Relaxed structures: I-42d MgGeP2(001) on Cmc21 SrBi2Ta2O9(100)

1 cell of MgGeP2(001) on 1 of SrBi2Ta2O9(100), with [100] along [001]; the film is strained by −3.7% and −4.0% in the plane and +5.1% along its normal. The learned potential PET-MAD placed the film on the substrate, for up to three pairs of terminations. DFT then relaxed up to 6 Å on each side of the interface, with the rest of the substrate held and the rest of the film rigid, and the same atoms of each slab alone.

The interface (8 Bi, 7 Ge, 7 Mg, 36 O, 14 P, 4 Sr and 8 Ta atoms), relaxed in r2SCAN+rVV10:
84
Lattice="5.518 0 0 0 5.5331 0 0 0 60.48" pbc="T T F"
O 1.393 0.342 7.929
O 4.155 5.213 7.929
Bi 5.297 0.95 9.038
Bi 2.537 4.596 9.026
O 2.872 0.779 10.339
O 0.115 4.758 10.339
Ta 2.834 1.353 12.14
O 4.294 2.709 12.078
O 1.533 2.82 12.084
Ta 0.074 4.178 12.139
O 1.445 0.042 12.599
O 4.205 5.49 12.6
Sr 0.034 1.392 14.216
O 2.891 1.611 14.216
O 0.132 3.922 14.216
Sr 2.792 4.141 14.216
O 1.41 0.084 15.929
O 4.169 5.449 15.929
Ta 2.833 1.373 16.318
O 4.364 2.648 16.317
O 1.605 2.885 16.317
Ta 0.073 4.16 16.318
O 2.911 1.032 18.166
O 0.152 4.501 18.166
Bi 5.305 1.216 19.161
Bi 2.546 4.317 19.161
O 1.296 0.055 20.437
O 4.055 2.712 20.372
O 1.296 2.821 20.372
O 4.055 5.478 20.437
Bi 2.546 1.55 21.649
Bi 5.305 3.983 21.649
O 0.152 1.734 22.644
O 2.911 3.799 22.644
O 1.605 0.118 24.493
Ta 0.073 1.393 24.492
Ta 2.833 4.14 24.492
O 4.364 5.415 24.493
O 4.169 2.682 24.881
O 1.41 2.851 24.881
O 0.132 1.156 26.594
Sr 2.792 1.375 26.594
Sr 0.034 4.158 26.594
O 2.891 4.378 26.594
O 4.156 2.683 28.321
O 1.403 2.863 28.45
O 1.611 0.127 28.639
Ta 2.828 4.184 28.637
O 4.378 5.395 28.556
Ta 0.046 1.396 28.749
O 5.453 1.376 30.585
O 3.089 4.068 30.56
Bi 4.982 4.492 31.516
Bi 2.493 2.055 31.976
O 4.295 2.83 32.693
P 3.705 0.17 33.452
O 1.369 3.186 33.567
Mg 5.278 2.098 34.242
Ge 2.374 4.287 34.672
P 1.009 0.306 35.758
P 3.665 2.98 36.017
Ge 2.358 1.531 37.256
Mg 5.172 4.434 37.325
P 3.716 0.335 38.692
P 0.991 2.796 38.652
Ge 5.095 1.587 40.06
Mg 2.336 4.356 40.054
P 0.809 0.201 41.447
P 3.868 2.978 41.444
Mg 2.339 1.591 42.835
Ge 5.095 4.356 42.84
P 3.716 0.053 44.229
P 0.958 3.123 44.227
Mg 5.095 1.589 45.615
Ge 2.336 4.353 45.622
P 1.062 0.175 47.029
P 3.586 2.97 46.986
Ge 2.326 1.607 48.342
Mg 5.115 4.257 48.478
P 3.656 0.334 49.731
P 1.112 2.846 49.929
Ge 5.403 1.165 50.929
Mg 2.314 4.618 51.467
P 0.147 5.307 52.576

The strained slab of I-42d MgGeP2(001) alone (7 Ge, 7 Mg and 14 P atoms), relaxed in r2SCAN+rVV10:
28
Lattice="5.518 0 0 0 5.5331 0 0 0 33.6" pbc="T T F"
P 4.228 4.886 7.144
Mg 4.838 1.603 8.153
Ge 2.763 4.635 8.714
P 1.104 0.371 9.695
P 3.598 2.904 9.924
Mg 5.202 4.394 11.138
Ge 2.317 1.576 11.303
P 3.75 0.306 12.612
P 0.952 2.842 12.648
Ge 5.098 1.586 14.027
Mg 2.338 4.356 14.02
P 0.811 0.201 15.414
P 3.87 2.978 15.411
Mg 2.341 1.591 16.802
Ge 5.097 4.355 16.807
P 3.718 0.053 18.195
P 0.96 3.123 18.193
Mg 5.097 1.589 19.582
Ge 2.338 4.353 19.588
P 1.064 0.175 20.995
P 3.588 2.969 20.953
Ge 2.328 1.607 22.309
Mg 5.117 4.257 22.444
P 3.658 0.334 23.698
P 1.114 2.846 23.895
Ge 5.405 1.164 24.896
Mg 2.316 4.618 25.434
P 0.149 5.307 26.543
